Relaxed structures: P21/m Ta2Se3(10-1) on P63/mmc Nb4AlC3(0001)

4 cells of Ta2Se3(10-1) on 16 of Nb4AlC3(0001), with [111] along [10-10]; the film is strained by +4.9% and −4.1% in the plane and −0.5% along its normal. The learned potential PET-MAD placed the film on the substrate, for up to three pairs of terminations. DFT then relaxed up to 6 Å on each side of the interface, with the rest of the substrate held and the rest of the film rigid, and the same atoms of each slab alone.

The interface (16 Al, 48 C, 64 Nb, 48 Se and 32 Ta atoms), relaxed in r2SCAN+rVV10:
208
Lattice="-9.4058 5.4305 0 -10.9735 -8.1457 0 0 0 34.56" pbc="T T F"
Al -14.104 -4.529 6.571
Al -10.968 -4.529 6.571
Al -7.833 -4.529 6.571
Al -18.807 -1.813 6.571
Al -15.671 -1.813 6.571
Al -12.536 -1.813 6.571
Al -9.401 -1.813 6.571
Al -6.266 -1.813 6.571
Al -3.13 -1.813 6.571
Al -14.104 0.902 6.571
Al -10.968 0.902 6.571
Al -7.833 0.902 6.571
Al -4.698 0.902 6.571
Al -1.562 0.902 6.571
Al -9.401 3.617 6.571
Al -6.265 3.617 6.571
Nb -12.543 -5.43 8.778
Nb -9.408 -5.43 8.778
Nb -17.246 -2.714 8.778
Nb -14.111 -2.714 8.778
Nb -10.976 -2.714 8.778
Nb -7.84 -2.714 8.778
Nb -4.705 -2.714 8.778
Nb -15.679 0.001 8.778
Nb -12.543 0.001 8.778
Nb -9.408 0.001 8.778
Nb -6.273 0.001 8.778
Nb -3.138 0.001 8.778
Nb -0.002 0.001 8.778
Nb -10.976 2.716 8.778
Nb -7.84 2.716 8.778
Nb -4.705 2.716 8.778
C -10.975 -6.336 9.954
C -15.678 -3.621 9.954
C -12.543 -3.621 9.954
C -9.408 -3.621 9.954
C -6.272 -3.621 9.954
C -17.246 -0.905 9.954
C -14.111 -0.905 9.954
C -10.975 -0.905 9.954
C -7.84 -0.905 9.954
C -4.705 -0.905 9.954
C -1.569 -0.905 9.954
C -12.543 1.81 9.954
C -9.408 1.81 9.954
C -6.272 1.81 9.954
C -3.137 1.81 9.954
C -7.84 4.525 9.954
Nb -14.111 -4.525 11.254
Nb -10.976 -4.525 11.254
Nb -7.84 -4.525 11.254
Nb -18.814 -1.81 11.254
Nb -15.679 -1.81 11.254
Nb -12.543 -1.81 11.254
Nb -9.408 -1.81 11.254
Nb -6.273 -1.81 11.254
Nb -3.138 -1.81 11.254
Nb -14.111 0.906 11.254
Nb -10.976 0.906 11.254
Nb -7.84 0.906 11.254
Nb -4.705 0.906 11.254
Nb -1.57 0.906 11.254
Nb -9.408 3.621 11.254
Nb -6.273 3.621 11.254
C -10.972 -8.144 12.575
C -15.67 -5.426 12.582
C -12.54 -5.428 12.581
C -9.408 -5.428 12.583
C -17.241 -2.706 12.583
C -14.114 -2.711 12.585
C -10.98 -2.724 12.577
C -7.84 -2.717 12.579
C -4.713 -2.709 12.576
C -15.682 0.005 12.581
C -12.545 0.001 12.569
C -9.409 -0.005 12.57
C -6.266 0.008 12.577
C -3.134 0.005 12.576
C -10.981 2.718 12.569
C -7.831 2.719 12.57
Nb -14.092 -6.341 13.924
Nb -10.957 -6.342 13.933
Nb -15.684 -3.605 13.938
Nb -12.551 -3.612 13.937
Nb -9.391 -3.608 13.933
Nb -6.28 -3.608 13.928
Nb -17.25 -0.896 13.937
Nb -14.114 -0.9 13.922
Nb -10.994 -0.913 13.907
Nb -7.828 -0.898 13.914
Nb -4.681 -0.894 13.93
Nb -1.567 -0.901 13.915
Nb -12.569 1.804 13.905
Nb -9.416 1.817 13.891
Nb -6.265 1.829 13.9
Nb -7.84 4.526 13.916
C -17.239 -4.522 15.249
C -14.115 -4.513 15.213
C -10.994 -4.537 15.221
C -18.816 -1.802 15.233
C -15.68 -1.816 15.242
C -9.41 -1.823 15.223
C -6.259 -1.791 15.211
C -3.153 -1.814 15.223
C -14.106 0.938 15.244
C -10.983 0.904 15.17
C -7.836 0.905 15.187
C -4.664 0.9 15.206
C -1.559 0.894 15.217
C -9.411 3.626 15.22
C -7.861 -4.495 15.276
C -12.556 -1.803 15.25
Nb -10.985 -8.134 16.35
Nb -15.672 0.023 16.337
Nb -12.527 0.038 16.333
Nb -9.405 -0.012 16.272
Nb -10.981 2.699 16.303
Nb -7.837 2.679 16.331
Nb -12.586 -5.455 16.415
Nb -9.442 -5.411 16.426
Nb -10.983 -2.77 16.398
Nb -17.285 -2.721 16.365
Nb -14.114 -2.697 16.415
Nb -7.843 -2.667 16.447
Nb -4.744 -2.651 16.418
Nb -6.237 0.046 16.355
Nb -3.101 0 16.447
Nb -4.669 2.675 16.394
Se -15.26 -1.32 18.54
Se -9.63 2.769 18.533
Se -14.244 -4.629 18.557
Se -6.363 1.579 18.598
Se -12.12 -7.471 18.715
Se -8.873 -0.59 18.734
Se -6.577 -3.564 18.782
Se -3.669 -1.572 18.793
Se -18.013 -3.313 18.868
Se -11.748 -2.433 18.852
Se -12.56 0.717 18.903
Se -9.079 -5.672 19.05
Ta -11.523 -4.972 19.238
Ta -6.243 -1.07 19.204
Ta -3.811 1.006 19.18
Ta -9.189 -3.138 19.294
Ta -16.372 -4.656 20.283
Ta -14.075 -2.725 20.312
Ta -10.903 -0.518 20.428
Ta -8.594 1.376 20.39
Ta -16.807 -1.723 20.537
Ta -14.572 0.126 20.54
Ta -11.303 2.403 20.469
Ta -9.115 4.271 20.496
Ta -12.457 -6.888 21.245
Ta -6.94 -2.799 21.319
Ta -4.294 -0.772 21.285
Ta -9.768 -4.825 21.436
Se -12.299 -4.394 21.674
Se -6.79 -0.29 21.653
Se -3.975 1.702 21.692
Se -9.452 -2.324 21.769
Se -12.934 -1.143 22.018
Se -7.409 3.01 21.956
Se -9.917 -7.346 22.196
Se -15.661 -3.224 22.216
Se -13.805 2.156 22.157
Se -7.198 -5.261 22.306
Se -1.735 -1.162 22.262
Se -10.209 0.987 22.278
Se -12.673 -6.742 24.519
Se -9.929 -4.706 24.519
Se -7.186 -2.669 24.519
Se -4.443 -0.633 24.519
Se -13.543 -3.503 24.646
Se -10.799 -1.467 24.646
Se -8.056 0.57 24.646
Se -5.313 2.606 24.646
Se -16.859 -2.335 24.849
Se -14.116 -0.299 24.849
Se -11.373 1.738 24.849
Se -8.629 3.774 24.849
Ta -9.994 -7.258 25.152
Ta -7.25 -5.221 25.152
Ta -4.507 -3.185 25.152
Ta -1.764 -1.148 25.152
Ta -12.155 -4.848 26.299
Ta -9.412 -2.811 26.299
Ta -6.669 -0.775 26.299
Ta -3.925 1.262 26.299
Ta -15.292 -4.041 26.427
Ta -12.549 -2.005 26.427
Ta -9.805 0.031 26.427
Ta -7.062 2.068 26.427
Ta -17.395 -1.588 27.182
Ta -14.651 0.449 27.182
Ta -11.908 2.485 27.182
Ta -9.165 4.521 27.182
Se -10.484 -6.582 27.683
Se -7.741 -4.545 27.683
Se -4.997 -2.509 27.683
Se -2.254 -0.472 27.683
Se -17.571 -4.039 28.019
Se -14.828 -2.003 28.019
Se -12.085 0.033 28.019
Se -9.341 2.07 28.019
Se -13.896 -5.369 28.117
Se -11.153 -3.332 28.117
Se -8.41 -1.296 28.117
Se -5.666 0.741 28.117

The strained slab of P21/m Ta2Se3(10-1) alone (48 Se and 32 Ta atoms), relaxed in r2SCAN+rVV10:
80
Lattice="-9.4058 5.4305 0 -10.9735 -8.1457 0 0 0 23.04" pbc="T T F"
Se -17.87 -3.305 6.639
Se -12.383 0.768 6.638
Se -14.333 -4.627 6.84
Se -11.551 -2.622 6.775
Se -8.846 -0.554 6.84
Se -6.064 1.451 6.775
Se -15.22 -1.248 6.923
Se -9.733 2.825 6.923
Se -9.31 -5.461 7.241
Se -3.823 -1.388 7.241
Se -11.981 -7.525 7.292
Se -6.494 -3.452 7.292
Ta -11.819 -5.024 7.745
Ta -9.006 -2.987 7.749
Ta -6.332 -0.951 7.745
Ta -3.519 1.086 7.749
Ta -16.739 -4.696 8.44
Ta -11.252 -0.623 8.44
Ta -13.702 -2.573 8.45
Ta -8.216 1.5 8.45
Ta -17.259 -1.818 8.635
Ta -14.002 0.342 8.554
Ta -11.771 2.255 8.634
Ta -8.515 4.414 8.554
Ta -12.543 -6.841 9.777
Ta -9.773 -4.815 9.77
Ta -7.057 -2.768 9.777
Ta -4.286 -0.742 9.77
Se -12.304 -4.323 10.121
Se -15.644 -3.113 10.123
Se -9.58 -2.278 10.1
Se -6.817 -0.25 10.122
Se -10.158 0.959 10.123
Se -4.094 1.795 10.1
Se -12.881 -1.108 10.315
Se -7.394 2.965 10.315
Se -9.92 -7.364 10.472
Se -7.203 -5.312 10.453
Se -4.433 -3.291 10.472
Se -1.716 -1.239 10.452
Se -12.677 -6.79 12.732
Se -9.934 -4.754 12.732
Se -7.191 -2.717 12.732
Se -4.447 -0.681 12.732
Se -13.547 -3.551 12.859
Se -10.804 -1.515 12.859
Se -8.06 0.522 12.859
Se -5.317 2.558 12.859
Se -16.864 -2.383 13.062
Se -14.121 -0.347 13.062
Se -11.377 1.69 13.062
Se -8.634 3.726 13.062
Ta -9.998 -7.306 13.365
Ta -7.255 -5.269 13.365
Ta -4.512 -3.233 13.365
Ta -1.768 -1.196 13.365
Ta -12.16 -4.896 14.512
Ta -9.417 -2.859 14.512
Ta -6.673 -0.823 14.512
Ta -3.93 1.214 14.512
Ta -15.297 -4.089 14.64
Ta -12.553 -2.053 14.64
Ta -9.81 -0.017 14.64
Ta -7.067 2.02 14.64
Ta -17.399 -1.636 15.395
Ta -14.656 0.401 15.395
Ta -11.913 2.437 15.395
Ta -9.169 4.473 15.395
Se -10.489 -6.63 15.896
Se -7.745 -4.593 15.896
Se -5.002 -2.557 15.896
Se -2.259 -0.52 15.896
Se -17.576 -4.087 16.233
Se -14.833 -2.051 16.233
Se -12.089 -0.015 16.233
Se -9.346 2.022 16.233
Se -13.901 -5.417 16.33
Se -11.158 -3.38 16.33
Se -8.414 -1.344 16.33
Se -5.671 0.693 16.33

The interface (16 Al, 48 C, 64 Nb, 48 Se and 32 Ta atoms), relaxed in r2SCAN+rVV10:
208
Lattice="-9.4058 5.4305 0 -10.9735 -8.1457 0 0 0 34.56" pbc="T T F"
Nb -12.539 -5.432 6.603
Nb -9.404 -5.432 6.603
Nb -17.242 -2.716 6.603
Nb -14.107 -2.716 6.603
Nb -10.972 -2.716 6.603
Nb -7.836 -2.716 6.603
Nb -4.701 -2.716 6.603
Nb -15.675 -0.001 6.603
Nb -12.539 -0.001 6.603
Nb -9.404 -0.001 6.603
Nb -6.269 -0.001 6.603
Nb -3.133 -0.001 6.603
Nb -10.972 2.714 6.603
Nb -7.836 2.714 6.603
Nb -4.701 2.714 6.603
Nb -9.404 5.429 6.603
C -14.108 -4.527 7.712
C -10.973 -4.527 7.712
C -7.837 -4.527 7.712
C -18.811 -1.812 7.712
C -15.676 -1.812 7.712
C -12.54 -1.812 7.712
C -9.405 -1.812 7.712
C -6.27 -1.812 7.712
C -3.134 -1.812 7.712
C -14.108 0.903 7.712
C -10.973 0.903 7.712
C -7.837 0.903 7.712
C -4.702 0.903 7.712
C -1.567 0.903 7.712
C -9.405 3.619 7.712
C -6.27 3.619 7.712
Nb -14.107 -6.335 9.086
Nb -10.972 -6.335 9.086
Nb -18.81 -3.62 9.086
Nb -15.675 -3.62 9.086
Nb -12.539 -3.62 9.086
Nb -9.404 -3.62 9.086
Nb -6.269 -3.62 9.086
Nb -17.242 -0.904 9.086
Nb -14.107 -0.904 9.086
Nb -10.972 -0.904 9.086
Nb -7.837 -0.904 9.086
Nb -4.701 -0.904 9.086
Nb -1.566 -0.904 9.086
Nb -12.539 1.811 9.086
Nb -9.404 1.811 9.086
Nb -6.269 1.811 9.086
C -12.54 -5.433 10.383
C -9.405 -5.433 10.383
C -17.243 -2.718 10.383
C -14.108 -2.718 10.383
C -10.972 -2.718 10.383
C -7.837 -2.718 10.383
C -4.702 -2.718 10.383
C -15.675 -0.002 10.383
C -12.54 -0.002 10.383
C -9.405 -0.002 10.383
C -6.269 -0.002 10.383
C -3.134 -0.002 10.383
C -10.972 2.713 10.383
C -7.837 2.713 10.383
C -4.702 2.713 10.383
C -9.405 5.428 10.383
Nb -17.234 -4.528 11.72
Nb -14.107 -4.529 11.734
Nb -10.975 -4.527 11.72
Nb -7.84 -4.529 11.713
Nb -18.813 -1.812 11.72
Nb -15.671 -1.815 11.718
Nb -12.542 -1.815 11.717
Nb -9.411 -1.813 11.717
Nb -6.269 -1.815 11.712
Nb -3.14 -1.807 11.719
Nb -14.104 0.903 11.71
Nb -10.969 0.909 11.712
Nb -7.836 0.899 11.706
Nb -4.696 0.91 11.729
Nb -1.567 0.904 11.729
Nb -9.404 3.623 11.708
C -10.96 -6.344 13.022
C -15.67 -3.624 13.028
C -12.549 -3.619 13.024
C -9.425 -3.621 13.006
C -6.279 -3.637 13.003
C -17.241 -0.915 13.005
C -14.086 -0.91 13.003
C -10.96 -0.901 13.005
C -7.84 -0.909 12.998
C -4.702 -0.918 13.011
C -1.571 -0.891 13.01
C -12.542 1.822 13.005
C -9.413 1.804 12.991
C -6.259 1.811 13.014
C -3.142 1.814 13.04
C -7.841 4.516 13
Nb -12.518 -5.431 14.211
Nb -9.386 -5.429 14.213
Nb -17.259 -2.73 14.208
Nb -14.111 -2.702 14.234
Nb -10.989 -2.695 14.211
Nb -7.852 -2.723 14.194
Nb -4.723 -2.741 14.211
Nb -15.657 -0.028 14.19
Nb -12.509 0.022 14.191
Nb -9.399 0.004 14.22
Nb -6.268 -0.004 14.199
Nb -3.143 -0.008 14.233
Nb -10.974 2.737 14.191
Nb -7.85 2.69 14.178
Nb -9.4 5.411 14.228
Nb -15.682 -5.423 14.269
Al -7.687 -4.57 16.315
Al -10.855 -4.442 16.317
Al -9.47 -1.801 16.336
Al -6.323 -1.817 16.267
Al -7.803 0.91 16.328
Al -14.004 -4.5 16.357
Al -3.233 -1.943 16.355
Al -18.82 -1.817 16.352
Al -14.083 0.687 16.426
Al -1.571 0.755 16.398
Al -4.72 0.897 16.35
Al -10.793 1.112 16.444
Al -15.764 -1.897 16.505
Al -12.711 -1.589 16.472
Al -9.296 3.525 16.465
Al -6.596 3.758 16.493
Se -13.056 -5.651 18.49
Se -7.286 -1.607 18.517
Se -6.715 -4.839 18.666
Se -10.24 -3.681 18.651
Se -1.299 -0.672 18.65
Se -13.14 2.606 18.664
Se -18.745 -1.577 18.763
Se -4.759 0.54 18.788
Se -7.964 1.439 18.834
Se -10.86 -0.374 18.855
Se -16.356 -4.417 19.019
Se -13.586 -2.545 18.99
Ta -10.37 2.218 19.112
Ta -8.099 3.948 19.12
Ta -13.464 -0.009 19.214
Ta -16.051 -1.918 19.367
Ta -9.03 -2.066 20.346
Ta -11.69 -6.96 20.353
Ta -8.863 -4.937 20.363
Ta -6.217 -2.948 20.369
Ta -3.345 -0.79 20.383
Ta -12.049 -4.225 20.454
Ta -6.583 -0.161 20.492
Ta -3.583 2.062 20.499
Ta -11.437 0.257 21.266
Ta -8.6 2.292 21.302
Ta -16.803 -3.719 21.444
Ta -14.131 -1.726 21.43
Se -11.127 2.756 21.595
Se -8.39 4.816 21.599
Se -13.907 0.779 21.666
Se -16.644 -1.227 21.804
Se -10.606 -5.492 22.129
Se -5.098 -1.454 22.119
Se -7.9 -3.443 22.156
Se -11.533 -2.189 22.186
Se -8.784 -0.188 22.174
Se -2.349 0.623 22.198
Se -6.041 1.883 22.187
Se -14.283 -4.215 22.315
Se -17.02 -3.66 24.514
Se -14.277 -1.624 24.514
Se -11.533 0.412 24.514
Se -8.79 2.449 24.514
Se -11.228 -7.888 24.641
Se -8.484 -5.852 24.641
Se -5.741 -3.815 24.641
Se -2.998 -1.779 24.641
Se -11.801 -4.684 24.844
Se -9.058 -2.648 24.844
Se -6.314 -0.611 24.844
Se -3.571 1.425 24.844
Ta -14.341 -4.176 25.147
Ta -11.598 -2.139 25.147
Ta -8.855 -0.103 25.147
Ta -6.111 1.934 25.147
Ta -16.503 -1.766 26.294
Ta -13.76 0.271 26.294
Ta -11.016 2.307 26.294
Ta -8.273 4.344 26.294
Ta -10.234 -6.39 26.422
Ta -7.49 -4.354 26.422
Ta -4.747 -2.317 26.422
Ta -2.004 -0.281 26.422
Ta -12.336 -3.937 27.177
Ta -9.593 -1.9 27.177
Ta -6.85 0.136 27.177
Ta -4.106 2.173 27.177
Se -14.832 -3.5 27.678
Se -12.088 -1.463 27.678
Se -9.345 0.573 27.678
Se -6.602 2.609 27.678
Se -12.513 -6.388 28.015
Se -9.77 -4.352 28.015
Se -7.026 -2.315 28.015
Se -4.283 -0.279 28.015
Se -18.244 -2.287 28.112
Se -15.501 -0.25 28.112
Se -12.757 1.786 28.112
Se -10.014 3.822 28.112
